Relaxed structures: CrNb on amorphous SiO2

The learned potential PET-MAD made the oxide and the electrode by melting and quenching. DFT then relaxed the atoms toward forces of 0.1 eV/Å.

A periodic stack of oxide and electrode (Cr41Nb40O68Si34), relaxed in r2SCAN:
183
Lattice="10.5 0 0 0 10.5 0 0 0 25.7714" pbc="T T T"
O 3.625 8.305 0.165
O 1.555 3.931 0.251
O 6.249 8.633 0.322
O 8.767 9.518 0.301
Si 2.042 8.018 0.468
Si 4.798 9.331 0.613
O 8.087 3.928 0.708
O 1.553 6.485 0.772
Si 2.83 3.297 1.009
Si 7.649 8.697 1.132
O 6.245 2.118 1.172
O 8.3 7.224 1.494
O 1.665 9.041 1.649
O 2.296 2.014 1.827
Si 7.581 2.811 1.792
O 8.699 1.645 2.031
O 3.464 4.353 2.067
O 4.671 9.547 2.219
O 7.255 9.259 2.61
Si 8.581 6.843 3.025
O 10.357 10.15 3.029
O 7.263 3.506 3.236
Si 1.385 9.55 3.168
Si 9.599 1.071 3.268
Si 5.825 9.652 3.337
Si 1.848 1.915 3.382
O 9.513 5.512 3.428
O 0.264 2.153 3.563
Si 3.491 4.364 3.693
O 2.206 0.359 3.752
O 6.109 0.665 3.829
O 7.233 6.72 3.937
O 9.584 7.797 3.955
O 1.844 8.294 4.095
O 2.517 3.146 4.202
O 4.919 3.913 4.239
O 3.155 5.874 4.168
O 8.681 0.978 4.582
Si 6.432 3.639 4.643
O 5.383 8.805 4.641
Si 10.042 6.412 4.728
Si 2.361 7.032 5.005
Si 7.152 0.903 5.065
O 0.96 6.227 5.389
Si 7.356 6.336 5.524
O 6.691 2.354 5.602
O 6.822 4.845 5.65
O 8.967 6.226 5.976
O 7.053 10.158 6.084
Si 5.828 9.014 6.245
O 3.088 7.487 6.331
O 6.609 7.447 6.446
Nb 2.374 0.71 8.086
Nb 9.973 5.468 8.072
Nb 2.989 8.147 8.245
Nb 5.981 7.32 8.629
Nb 4.909 10.093 8.56
Nb 9.767 2.715 8.921
Nb 0.553 9.127 9.154
Nb 6.719 1.71 9.356
Nb 1.952 4.271 9.431
Nb 8.753 10.351 9.434
Cr 4.954 4.924 9.472
Nb 7.732 4.869 9.508
Cr 1.046 6.601 9.557
Nb 3.966 2.413 9.766
Nb 8.797 7.3 9.753
Cr 0.783 1.464 9.948
Cr 3.593 6.453 10.087
Cr 6.593 9.176 10.163
Cr 2.626 10.407 10.322
Cr 4.395 8.708 10.719
Nb 10.159 4.598 11.055
Cr 2.19 8.062 11.138
Nb 6.613 3.457 11.401
Nb 6.105 6.631 11.407
Cr 7.578 0.423 11.529
Nb 4.928 0.68 11.535
Cr 4.097 4.578 11.505
Cr 0.102 7.188 11.825
Nb 0.122 9.81 11.79
Nb 2.121 2.307 11.892
Cr 1.845 5.648 11.947
Cr 8.175 8.489 11.95
Nb 9.478 1.82 12.033
Cr 8.494 6.273 12.396
Cr 3.974 7.135 12.661
Cr 5.866 9.324 12.857
Cr 3.086 9.81 12.948
Cr 4.391 2.767 13.001
Cr 1.897 8.053 13.517
Nb 8.653 3.958 13.623
Cr 8.43 10.069 13.726
Nb 6.695 1.858 13.753
Nb 5.983 4.98 13.808
Nb 0.676 3.146 14.023
Nb 3.196 4.859 13.978
Cr 6.979 7.637 13.953
Cr 9.689 8.198 14.093
Nb 0.647 0.24 14.194
Nb 0.409 5.881 14.403
Cr 2.84 1.991 14.632
Cr 4.719 0.589 14.742
Cr 8.276 5.959 14.995
Nb 4.499 8.121 14.969
Cr 8.939 1.769 15.131
Cr 6.674 9.898 15.252
Cr 2.906 10.158 15.449
Cr 4.729 3.368 15.779
Cr 7.364 3.717 15.905
Nb 1.353 8.28 16.034
Cr 2.091 3.828 16.227
Cr 9.934 4.156 16.223
Cr 3.164 6.153 16.193
Cr 7.541 8.091 16.268
Cr 6.499 1.391 16.387
Cr 0.843 1.561 16.357
Nb 9.296 10.051 16.449
Nb 5.86 6.06 16.48
Cr 9.707 7.079 16.58
Nb 3.811 1.492 17.183
Cr 5.143 9.338 17.24
Cr 3.733 4.457 17.521
Nb 1.084 5.843 17.598
Nb 8.917 2.337 17.674
Cr 6.318 3.301 17.663
Nb 8.426 5.498 17.759
Nb 1.46 10.19 17.886
Nb 3.654 7.57 18.055
Nb 1.256 2.998 18.243
Nb 7.074 0.152 18.288
Cr 9.601 8.443 18.288
Nb 6.544 7.636 18.607
O 3.16 0.615 19.402
O 7.306 2.274 19.378
O 0.603 9.051 19.517
Si 4.518 9.997 19.475
O 4.94 7.131 19.852
O 5.774 0.448 20.223
O 3.937 4.898 20.213
Si 8.145 8.984 20.157
O 2.408 2.809 20.448
Si 6.414 1.893 20.683
Si 2.446 1.209 20.765
O 3.93 9.313 20.947
O 5.153 2.847 20.958
Si 0.236 9.648 20.964
O 1.021 0.589 21.117
Si 3.731 3.567 21.1
Si 4.635 6.136 21.05
O 9.156 9.933 21.105
O 7.011 8.552 21.32
O 3.474 1.097 22.009
O 7.305 1.833 22.044
O 5.894 5.61 22.003
O 3.483 6.542 22.154
O 0.734 8.681 22.178
Si 3.946 10.069 22.392
O 3.318 3.961 22.606
Si 6.64 8.882 22.855
O 5.457 10.018 22.988
Si 3.275 5.418 23.338
O 2.765 9.672 23.438
Si 7.49 2.167 23.622
Si 5.997 6.028 23.62
O 5.951 7.624 23.564
Si 1.201 9.245 23.624
O 8.029 9.181 23.612
O 8.412 3.484 23.835
O 1.871 5.617 24.077
O 10.493 10.264 24.085
O 6.022 2.293 24.307
O 4.598 5.512 24.296
O 8.281 1.065 24.482
O 7.288 5.613 24.511
Si 8.941 10.114 24.559
O 1.221 8.236 24.865
Si 8.458 4.586 25.031
O 9.938 5.279 25.166
Si 1.047 5.355 25.46
O 4.782 0.298 25.683
Si 5.262 1.859 25.677
O 3.952 2.802 25.74

A periodic stack of oxide and electrode (Cr41Nb40O68Si34), relaxed in r2SCAN:
183
Lattice="10.5 0 0 0 10.5 0 0 0 26.7399" pbc="T T T"
O 4.041 0.78 0.213
O 1.575 6.352 0.449
O 3.073 4.216 0.786
Si 7.152 8.579 1.015
O 5.741 9.348 1.002
O 8.345 9.629 1.31
Si 4.666 10.462 1.434
O 10.494 8.236 1.473
Si 0.885 6.924 1.802
O 10.493 0.425 2.126
O 2.094 2.079 2.123
Si 9.722 9.501 2.148
O 3.435 9.624 2.096
Si 2.923 3.491 2.243
O 7.099 7.461 2.227
O 5.422 1.006 2.404
O 0.007 5.73 2.51
Si 0.763 1.595 2.935
O 1.991 7.481 2.862
O 4.307 3.215 3.018
O 4.572 7.352 2.965
Si 3.304 8.364 3.1
O 10.421 2.995 3.171
O 2.091 4.442 3.264
Si 6.061 7.742 3.432
Si 0.49 4.507 3.492
Si 5.168 1.994 3.651
O 9.396 9.16 3.693
O 6.168 9.355 3.867
O 6.501 2.648 4.292
O 1.195 0.913 4.359
O 3.326 9.017 4.584
O 4.356 1.097 4.78
O 0.143 4.905 5.026
O 6.365 7.311 5.007
O 8.073 4.689 5.248
Si 9.371 8.77 5.247
O 9.372 7.16 5.347
Si 6.473 8.924 5.431
Si 3.913 10.216 5.496
Si 7.254 3.293 5.598
Si 9.344 5.586 5.734
Si 1.044 0.401 5.888
O 7.96 9.298 5.911
O 0.121 9.526 5.979
O 8.306 2.163 6.155
O 5.239 9.58 6.315
O 2.599 0.011 6.459
O 6.184 3.646 6.749
O 0.514 1.536 6.841
O 9.458 5.572 7.381
Si 8.499 1.676 7.756
Nb 6.145 2.645 8.502
Nb 0.204 4.264 8.65
Cr 0.191 1.737 8.681
Nb 2.579 10.338 8.843
Nb 7.701 5.327 8.904
Nb 3.693 6.813 8.941
Cr 9.99 7.031 8.872
Cr 10.192 9.261 8.903
Nb 3.139 3.953 9.146
Nb 5.256 9.444 9.105
Nb 8.052 0.28 9.843
Nb 7.837 8.103 9.802
Cr 4.552 1.227 9.899
Cr 1.916 1.927 9.995
Cr 1.349 6.169 10.002
Nb 8.563 2.987 10.107
Cr 1.316 8.51 10.149
Cr 5.541 4.067 10.207
Nb 5.871 6.55 10.889
Cr 3.448 7.859 10.908
Nb 0.278 0.315 11.087
Cr 3.348 5.382 11.238
Nb 9.357 5.804 11.186
Nb 0.961 3.731 11.253
Cr 3.581 2.795 11.481
Cr 9.914 8.366 11.462
Nb 3.304 10.479 11.592
Nb 6.212 1.704 11.704
Nb 5.91 9.312 11.778
Cr 7.256 4.354 11.963
Cr 1.431 6.391 12.422
Cr 8.343 9.584 12.381
Nb 8.966 2.166 12.649
Cr 5.058 4.31 12.63
Cr 7.611 7.213 12.613
Nb 1.799 8.773 13.241
Nb 1.443 1.756 13.401
Cr 2.778 4.306 13.387
Nb 4.202 7.023 13.395
Nb 0.158 4.428 13.721
Cr 4.463 9.859 13.739
Nb 4.321 1.991 13.98
Cr 8.36 5.038 14.069
Cr 6.355 5.69 14.094
Nb 9.747 7.324 14.095
Nb 10.083 10.287 14.113
Nb 7.204 0.625 14.217
Cr 6.791 3.2 14.152
Nb 6.665 8.353 14.596
Cr 2.687 0.123 14.974
Cr 4.597 4.26 15.242
Nb 1.966 6.273 15.192
Nb 9.195 2.554 15.476
Cr 1.89 3.257 15.472
Cr 3.728 8.41 15.67
Cr 1.302 8.724 15.974
Nb 5.316 0.11 16.098
Cr 9.882 4.975 16.058
Cr 4.973 6.307 16.082
Cr 6.317 2.513 16.244
Cr 7.85 6.764 16.292
Cr 7.043 4.625 16.372
Nb 9.014 9.267 16.363
Nb 0.906 0.785 16.61
Cr 3.62 2.071 16.64
Cr 2.976 4.657 16.937
Cr 10.416 7.128 17.02
Nb 5.978 8.422 17.405
Nb 8.22 1.012 17.626
Cr 0.015 2.901 17.729
Nb 3.204 9.866 17.675
Cr 0.865 5.04 17.793
Cr 8.924 5.68 18.011
Cr 2.282 2.728 18.144
Nb 5 4.012 18.146
Nb 3.317 6.909 18.086
Cr 0.746 8.843 18.133
Cr 6.119 6.312 18.39
Nb 7.778 3.423 18.53
Nb 5.668 1.123 18.664
Nb 8.448 8.118 18.713
O 9.402 2.103 19.105
O 4.572 6.368 19.82
Si 0.632 2.178 19.911
O 2.405 2.394 20.058
O 8.724 4.806 20.11
Si 10.497 4.793 20.112
Si 7.544 6.028 20.287
O 5.809 10.455 20.28
Si 4.024 2.622 20.379
O 0.568 0.689 20.544
O 0.337 8.583 20.73
O 0.23 3.389 20.94
O 8.569 7.283 20.918
O 4.27 4.112 21.01
Si 4.875 5.584 21.255
O 0.327 5.935 21.286
O 6.499 5.645 21.509
Si 10.107 7.328 21.537
Si 0.41 10.013 21.573
Si 5.22 0.294 21.735
O 4.274 1.61 21.651
O 4.29 9.573 22.303
O 9.455 10.091 22.323
O 1.645 9.931 22.607
O 4.204 6.054 22.66
O 6.425 0.617 22.793
O 10.1 7.762 23.117
Si 3.019 9.444 23.305
Si 9.21 9.064 23.578
O 2.862 7.919 23.817
O 7.735 8.431 23.771
O 0.054 2.084 24.02
Si 3.935 6.738 24.099
Si 6.459 0.861 24.391
O 5.341 7.408 24.615
O 3.308 10.323 24.616
O 7.926 1.465 24.82
O 5.162 1.756 24.827
O 9.656 10.013 24.84
Si 6.598 8.372 24.931
Si 9.53 1.157 24.973
O 6.192 9.931 25.125
O 3.295 5.73 25.241
O 2.492 2.132 25.326
Si 0.942 2.594 25.347
Si 3.76 1.139 25.414
O 1.11 4.177 25.72
O 10.35 1.748 26.305
O 7.297 7.866 26.315
Si 2.288 5.12 26.386

A periodic stack of oxide and electrode (Cr41Nb40O68Si34), relaxed in r2SCAN:
183
Lattice="10.5 0 0 0 10.5 0 0 0 26.9965" pbc="T T T"
O 4.042 2.247 0.029
O 0.05 9.697 0.024
Si 2.723 5.177 0.29
O 0.714 1.696 0.451
O 1.158 5.291 0.769
Si 1.374 9.215 0.844
Si 0.132 6.562 0.871
O 6.266 8.768 1.258
O 3.665 4.426 1.408
O 1.043 7.771 1.445
Si 3.92 2.804 1.582
O 9.329 6.407 1.83
Si 1.253 1.374 1.961
O 1.636 10.297 2.001
O 2.57 2.236 2.264
O 5.173 2.292 2.494
Si 6.552 9.164 2.804
O 6.867 0.272 2.942
O 0.066 1.702 2.988
Si 8.888 6.97 3.302
O 7.814 8.208 3.255
Si 6.029 1.499 3.662
O 5.157 8.927 3.675
O 10.31 7.344 4.015
O 8.258 5.745 4.165
O 2.815 0.004 4.477
Si 10.268 2.057 4.537
O 6.832 2.579 4.575
O 9.775 3.597 4.595
O 5.167 0.717 4.814
O 1.866 5.574 4.766
Si 4.3 9.826 4.752
O 3.928 3.799 4.909
O 9.284 1.019 5.248
Si 0.702 6.66 5.195
O 1.197 1.931 5.327
Si 8.991 4.825 5.293
Si 3.194 5.149 5.587
Si 2.172 0.752 5.774
O 1.511 7.825 5.899
O 10.094 5.782 6.05
O 4.182 6.272 6.089
O 3.954 9.034 6.132
Si 7.095 2.747 6.231
O 7.884 4.233 6.331
Si 3.977 3.039 6.361
O 3.341 1.568 6.658
O 1.636 10.124 6.814
O 5.511 3.057 6.939
O 2.885 4.155 6.97
Si 2.51 8.587 6.982
Nb 8.825 0.929 7.206
Cr 4.544 6.974 7.84
Nb 7.836 9.184 8.419
Nb 6.515 1.319 8.54
Nb 0.461 9.471 8.803
Nb 8.701 3.282 8.922
Nb 3.107 1.379 9.143
Nb 2.151 4.196 9.086
Cr 2.496 7.647 9.186
Nb 0.434 1.869 9.336
Nb 5.789 4.094 9.435
Nb 4.622 9.177 9.435
Cr 4.118 6.159 9.577
Nb 0.074 6.438 9.602
Cr 8.834 0.585 9.901
Nb 6.514 7.108 10.023
Cr 2.235 9.95 10.463
Cr 5.014 1.625 10.615
Cr 6.75 10.131 10.578
Cr 0.055 4.346 10.804
Nb 8.944 8.322 10.83
Cr 7.382 2.113 10.947
Cr 3.933 3.641 10.883
Nb 8.037 4.795 11.272
Cr 1.317 8.021 11.276
Nb 2.397 5.549 11.459
Cr 9.634 2.485 11.632
Nb 0.089 10.405 11.598
Cr 3.939 7.864 11.676
Cr 4.18 10.31 11.657
Nb 2.026 2.186 11.795
Cr 5.232 5.891 11.903
Cr 5.991 8.706 12.131
Cr 5.812 3.335 12.278
Cr 8.265 0.092 12.486
Nb 10.474 6.575 12.693
Nb 7.683 7.024 12.914
Cr 6.259 0.702 12.998
Cr 7.912 2.587 13.301
Nb 2.078 9.62 13.511
Nb 4.045 1.512 13.606
Cr 2.731 6.805 13.558
Nb 1.004 4.252 13.659
Cr 9.107 4.654 13.761
Nb 10.355 1.484 13.921
Nb 3.899 4.459 13.883
Cr 6.702 4.782 13.86
Cr 5.473 6.948 14.077
Nb 9.694 8.915 14.144
Cr 4.516 9.233 14.173
Cr 6.933 9.073 14.523
Cr 6.02 2.673 14.848
Cr 2.096 2.233 14.888
Nb 8.045 0.72 15.357
Cr 7.904 6.587 15.391
Cr 3.698 7.08 15.524
Cr 5.343 0.352 15.702
Cr 10.06 5.866 15.766
Cr 2.888 0.268 15.889
Nb 1.35 7.963 15.944
Cr 0.497 0.169 15.98
Cr 0.098 2.986 16.033
Nb 8.139 3.71 15.983
Cr 3.99 2.662 16.193
Nb 2.141 4.935 16.333
Nb 5.442 5.084 16.297
Cr 6.042 7.945 16.349
Nb 9.01 8.698 16.764
Cr 3.864 9.091 16.937
Cr 6.562 9.906 17.202
Cr 9.553 1.342 17.299
Cr 1.838 2.327 17.446
Nb 6.493 2.126 17.454
Nb 7.939 6.109 17.61
Nb 3.784 6.775 17.966
Nb 10.109 4.135 18.057
Nb 1.31 10.081 18.14
Nb 4.009 0.807 18.197
Nb 0.501 6.983 18.272
Nb 4.209 3.798 18.432
Nb 1.957 4.729 19.144
Si 9.054 1.721 19.452
O 5.418 2.263 19.543
O 0.565 8.729 19.729
O 10.002 2.846 20.35
O 7.802 1.566 20.537
Si 6.214 1.63 20.82
O 5.619 0.116 21.053
Si 0.36 8.489 21.318
O 1.252 4.462 21.455
O 0.226 6.865 21.504
Si 0.073 3.3 21.766
O 9.497 9.15 21.912
O 5.989 2.45 22.22
Si 1.226 5.886 22.31
O 1.646 8.928 22.253
O 2.695 6.554 22.395
O 4.3 8.711 22.398
Si 5.52 9.764 22.443
O 0.768 2.14 22.669
O 9.436 4.028 22.678
O 6.91 8.947 22.676
Si 2.897 8.104 22.911
Si 8.464 9.067 23.161
O 5.235 0.381 23.608
Si 5.743 1.94 23.743
O 0.647 5.595 23.793
O 8.552 10.42 24.029
Si 9.902 4.587 24.147
O 8.894 7.823 24.11
Si 0.938 2.086 24.293
O 4.788 2.964 24.536
O 2.857 8.046 24.526
O 7.056 1.89 24.688
O 2.477 2.091 24.724
O 0.053 3.319 24.921
O 8.722 5.357 24.927
O 0.413 0.726 24.954
Si 7.802 0.601 25.292
Si 8.768 6.916 25.445
Si 3.569 2.89 25.594
O 2.887 4.313 25.924
Si 3.436 8.013 26.04
O 5.017 8.257 25.974
O 6.868 10.007 26.006
O 7.472 7.409 26.282
O 8.823 1.121 26.426
O 10.084 6.95 26.389
Si 10.373 0.706 26.477
Si 6.427 8.604 26.657
O 3.226 6.644 26.868
O 2.67 9.169 26.872

A periodic stack of oxide and electrode (Cr41Nb40O68Si34), relaxed in r2SCAN:
183
Lattice="10.5 0 0 0 10.5 0 0 0 26.5648" pbc="T T T"
Si 4.164 5.73 0.445
O 10.215 3.029 0.539
O 8.314 4.981 0.539
O 2.292 2.444 0.877
O 6.503 3.171 0.895
O 8.088 9.637 1.041
Si 9.646 4.38 1.22
O 0.299 5.513 1.157
O 3.992 7.094 1.297
Si 2.938 8.317 1.34
O 3.742 4.538 1.451
O 1.472 7.781 1.746
Si 3.238 3.116 2.01
O 9.326 7.553 1.978
Si 0.261 6.82 2.119
O 4.576 2.224 2.312
Si 6.103 2.781 2.386
Si 8.727 8.995 2.383
O 3.391 9.373 2.452
O 9.336 4.144 2.812
O 7.276 1.743 2.856
O 10.018 9.794 3.007
O 2.424 3.334 3.39
O 6.138 3.964 3.541
O 7.536 8.976 3.463
O 0.283 6.228 3.642
O 0.676 1.506 3.866
Si 3.635 9.393 4.047
Si 9.923 4.934 4.1
Si 10.332 0.211 4.305
Si 7.509 1.345 4.405
O 5.034 8.647 4.379
O 3.66 0.474 4.46
Si 1.484 2.738 4.571
Si 6.609 8.432 4.684
O 6.164 0.581 4.789
O 8.86 0.646 4.815
O 6.914 6.864 4.845
O 2.435 8.741 4.886
O 0.393 3.938 4.964
Si 6.174 3.646 5.14
O 8.81 5.279 5.218
Si 4.767 1.118 5.418
O 7.508 2.674 5.388
O 4.866 2.74 5.467
O 0.439 10.066 5.675
O 2.177 2.332 5.937
O 7 9.084 6.119
O 6.393 4.823 6.202
Si 7.573 6.104 6.161
Si 1.788 9.133 6.425
O 4.734 0.505 6.918
Nb 9.985 4.734 7.101
Cr 8.114 2.196 7.52
Cr 8.188 8.786 7.633
Nb 10.171 0.281 7.715
Nb 5.676 9.145 7.814
Nb 1.731 2.047 7.882
Nb 0.154 7.543 7.857
Nb 2.878 7.254 8.002
Cr 3.335 10.167 8.192
Nb 7.365 4.178 8.366
Cr 8.044 6.838 8.353
Nb 5.352 1.799 8.575
Cr 10.009 3.021 8.656
Cr 1.489 5.2 8.74
Cr 7.876 0.089 8.97
Cr 3.586 3.975 9.029
Nb 5.426 6.259 9.049
Cr 1.397 9.607 9.12
Cr 10.03 5.69 9.585
Cr 5.714 0.072 9.961
Cr 1.389 3.488 10.154
Nb 3.787 8.503 10.156
Nb 9.688 9.088 10.196
Nb 7.838 2.058 10.31
Nb 3.132 1.127 10.381
Cr 3.222 5.63 10.375
Cr 1.285 7.347 10.429
Nb 6.912 8.259 10.369
Nb 0.136 1.262 10.531
Nb 5.54 3.98 10.865
Cr 9.655 3.849 11.127
Nb 7.94 5.714 11.163
Cr 5.54 1.636 11.708
Cr 3.179 3.335 11.749
Cr 0.938 5.314 11.742
Cr 5.174 6.746 11.668
Cr 2.57 7.308 12.217
Nb 1.951 9.849 12.201
Nb 7.722 10.22 12.337
Nb 4.919 9.64 12.396
Nb 10.044 7.626 12.567
Nb 8.027 2.737 12.86
Cr 3.697 5.142 12.881
Nb 0.905 3.017 13.005
Cr 7.169 7.646 13.033
Cr 3.551 1.491 13.193
Cr 6.356 5.402 13.221
Nb 10.125 0.168 13.406
Cr 5.222 3.231 13.436
Nb 9.34 5.278 13.87
Cr 1.699 5.771 13.922
Nb 4.405 7.565 14.077
Cr 6.01 1.099 14.241
Nb 1.374 8.525 14.642
Cr 2.87 3.032 14.664
Cr 8.833 8.628 14.65
Cr 6.245 9.394 14.775
Cr 8.193 0.741 14.868
Cr 3.658 10.433 14.97
Cr 1.429 1.221 15.13
Cr 9.768 2.443 15.159
Nb 7.257 3.649 15.233
Nb 4.722 5.098 15.276
Nb 7.171 6.787 15.576
Cr 10.295 6.819 15.679
Nb 1.031 4.21 15.925
Cr 4.779 2.4 15.953
Cr 2.601 6.566 16.077
Nb 10.305 10.133 16.443
Cr 5.032 0.298 16.629
Cr 7.434 9.363 16.562
Cr 2.521 9.482 16.578
Nb 4.708 8.106 16.779
Nb 7.331 1.49 16.962
Nb 9 4.966 16.964
Cr 6.491 4.953 17.216
Nb 2.618 1.661 17.261
Nb 10.261 2.217 17.432
Nb 3.704 4.475 17.477
Nb 1.137 7.403 17.585
Nb 8.804 7.916 17.606
O 5.356 4.914 18.809
Si 2.789 3.658 19.738
O 1.685 2.375 20.152
Si 5.562 4.409 20.335
O 6.875 3.4 20.367
O 9.61 3.492 20.427
O 1.614 4.729 20.401
O 4.148 3.702 20.749
Si 0.689 3.477 20.893
O 8.449 1.284 21.099
Si 8.226 2.9 21.103
O 9.89 9.448 21.176
O 5.881 5.701 21.303
O 7.99 7.361 21.297
Si 9.194 0.207 22.034
Si 9.005 8.366 22.06
Si 6.802 6.662 22.207
O 0.677 3.27 22.495
O 8.073 3.31 22.645
O 8.201 9.628 22.797
O 6.088 7.904 22.973
O 9.842 7.507 23.145
O 10.137 0.891 23.169
O 7.521 5.797 23.36
O 1.7 5.409 23.485
Si 0.716 4.172 23.821
Si 8.143 4.39 23.826
O 2.69 7.749 24.068
O 4.419 9.743 24.13
O 9.696 4.578 24.231
Si 5.751 8.752 24.312
O 0.51 9.352 24.558
Si 10.413 0.341 24.686
Si 2.103 6.385 24.693
Si 10.245 7.929 24.67
O 7.231 3.866 25.046
Si 3.585 8.668 25.045
O 1.401 3.546 25.139
O 6.815 9.55 25.193
O 0.691 6.839 25.372
O 4.944 7.773 25.355
O 9.015 0.32 25.487
O 0.938 1.142 25.614
O 8.944 8.144 25.597
O 3.112 5.741 25.771
Si 8.194 9.532 26
Si 1.093 2.553 26.371
O 2.866 9.04 26.442
Si 6.914 4.41 26.53
O 5.702 5.47 26.56

A periodic stack of oxide and electrode (Cr41Nb40O68Si34), relaxed in r2SCAN:
183
Lattice="10.5 0 0 0 10.5 0 0 0 27.0567" pbc="T T T"
O 0.861 1.771 0.449
Si 0.186 6.056 0.38
Si 10.402 3.09 0.668
O 6.679 10.006 0.725
O 4.158 8.119 0.852
O 0.383 4.582 1.048
O 0.356 9.713 1.013
Si 4.979 5.116 1.382
O 6.263 6.185 1.52
O 10.339 7.152 1.52
O 3.543 5.788 1.717
O 9.325 2.668 1.811
Si 3.487 7.384 2.121
Si 0.51 8.51 2.109
Si 6.937 10.178 2.301
O 2.051 8.063 2.41
O 8.477 0.119 2.542
O 5.567 4.236 2.66
O 5.862 0.805 2.798
O 8.263 4.772 2.791
Si 6.787 5.35 2.845
O 6.719 8.795 3.134
Si 8.945 3.379 3.223
O 4.412 7.497 3.442
O 10.284 9.025 3.477
Si 9.488 10.417 3.816
O 0.136 1.068 4.04
Si 5.91 7.732 4.037
O 10.304 3.661 4.062
O 6.701 6.32 4.119
Si 5.061 0.902 4.192
O 7.963 2.529 4.199
O 3.719 1.806 4.383
O 4.457 9.924 4.482
Si 0.194 2.404 5.024
O 8.483 0.041 5.11
O 6.119 1.395 5.361
Si 8.009 1.572 5.604
O 1.654 2.781 5.625
O 5.744 8.082 5.627
Si 2.956 1.835 5.838
Si 4.38 9.041 5.876
O 9.531 2.176 6.134
O 2.336 0.514 6.548
O 4.214 2.275 6.859
O 5.262 10.19 6.911
Si 5.65 1.332 7.228
O 7.363 1.611 7.197
Nb 6.405 8.702 8.103
Nb 3.307 9.773 8.067
Nb 5.232 5.298 8.21
Nb 9.621 6.674 8.307
Cr 1.343 0.652 8.363
Nb 1.835 5.966 8.73
Cr 3.694 2.12 8.977
Nb 8.823 9.114 8.96
Nb 7.492 0.97 9.409
Nb 4.364 7.454 9.485
Nb 1.159 8.736 9.511
Nb 8.998 3.644 9.625
Nb 7.285 6.446 9.63
Cr 5.059 0.51 9.8
Cr 3.584 4.702 9.775
Nb 1.345 3.217 9.859
Nb 6.192 3.458 10.053
Cr 2.466 0.712 10.242
Cr 10.383 5.645 10.307
Nb 10.274 0.91 10.6
Cr 3.526 9.101 10.917
Nb 6.453 9.013 11.029
Cr 2.375 6.923 11.131
Cr 4.038 2.688 11.181
Nb 9.549 7.943 11.164
Cr 5.025 5.446 11.293
Cr 2.24 4.66 11.693
Cr 8.117 2.425 11.778
Cr 6.1 1.219 11.878
Nb 7.922 5.417 11.858
Cr 1.124 9.858 12.11
Cr 3.956 0.134 12.343
Nb 10.2 3.625 12.38
Cr 4.859 7.51 12.392
Nb 8.433 10.16 12.36
Nb 1.963 2.022 12.628
Cr 6.125 3.555 12.721
Nb 0.498 6.461 12.873
Cr 3.932 3.866 13.412
Cr 3.29 6.102 13.361
Cr 10.139 0.884 13.468
Nb 2.711 8.6 13.616
Cr 5.684 5.595 13.83
Cr 4.7 1.68 13.933
Nb 7.557 7.459 13.942
Nb 5.974 9.773 13.891
Nb 7.577 1.808 14.221
Cr 1.76 4.448 14.216
Nb 10.307 8.699 14.285
Nb 8.223 4.664 14.415
Cr 1.697 0.337 14.656
Cr 4.72 7.488 14.998
Nb 0.093 2.637 15.19
Cr 5.657 3.43 15.213
Cr 10.43 5.574 15.192
Cr 8.411 9.996 15.221
Cr 2.967 2.513 15.321
Cr 1.809 6.63 15.476
Nb 3.99 10.19 15.834
Nb 3.87 5.052 16.031
Cr 6.466 0.688 16.285
Cr 6.579 5.956 16.321
Cr 6.478 8.606 16.29
Cr 10.338 0.084 16.409
Nb 9.172 7.443 16.513
Nb 1.549 8.847 16.62
Cr 7.182 3.36 16.672
Cr 1.569 3.949 16.738
Cr 8.885 1.708 16.859
Cr 1.919 1.216 17.004
Nb 4.516 2.204 17.29
Nb 9.251 4.6 17.273
Nb 4.226 7.542 17.393
Cr 5.902 4.655 17.875
Nb 0.991 6.053 17.853
Nb 8.461 9.733 17.931
Cr 5.649 9.882 17.903
Cr 0.274 2.364 18.012
Nb 6.948 7.222 18.383
Nb 7.152 1.613 18.525
Nb 3.163 10.278 18.495
O 6.612 5.372 19.583
Si 10.027 4.391 19.696
O 0.42 2.913 20.102
O 0.588 5.799 20.075
O 8.806 4.322 20.838
Si 7.313 4.993 20.995
O 1.565 0.554 21.265
Si 0.609 1.936 21.419
O 1.521 8.212 21.366
Si 1.018 6.619 21.452
O 9.629 1.18 21.576
O 8.717 8.724 21.58
O 7.553 6.408 21.755
O 6.325 4.029 21.871
O 2.148 5.603 22.028
Si 1.405 9.662 22.173
Si 9.101 10.22 22.185
O 10.176 6.62 22.335
Si 8.708 7.301 22.434
O 1.264 3.01 22.528
O 7.684 0.061 22.846
O 3.813 3.651 22.796
Si 2.307 4.258 22.949
O 10.467 9.765 22.95
Si 5.409 3.448 23.084
O 5.802 1.871 23.319
O 2.418 9.781 23.422
Si 7.066 1.063 23.935
O 8.407 7.324 24.021
O 8.279 2.078 24.343
O 2.067 4.949 24.437
O 5.743 4.197 24.461
O 1.481 7.7 24.617
Si 1.9 9.278 24.891
O 6.765 0.193 25.264
Si 2.211 6.364 25.255
O 3.766 6.776 25.513
Si 8.299 6.926 25.595
O 0.798 10.26 25.579
O 5.654 8.488 25.813
Si 8.545 2.291 25.927
Si 6.341 4.398 25.938
O 7.154 5.799 25.853
O 3.16 9.32 25.883
O 9.744 3.314 26.244
O 9.618 6.241 26.236
Si 4.185 8.145 26.3
O 8.114 8.399 26.282
Si 6.862 9.435 26.296
O 7.199 3.085 26.432
O 9.11 0.866 26.585
O 1.626 6.289 26.752
Si 0.163 0.377 26.954
O 5.08 4.465 26.975
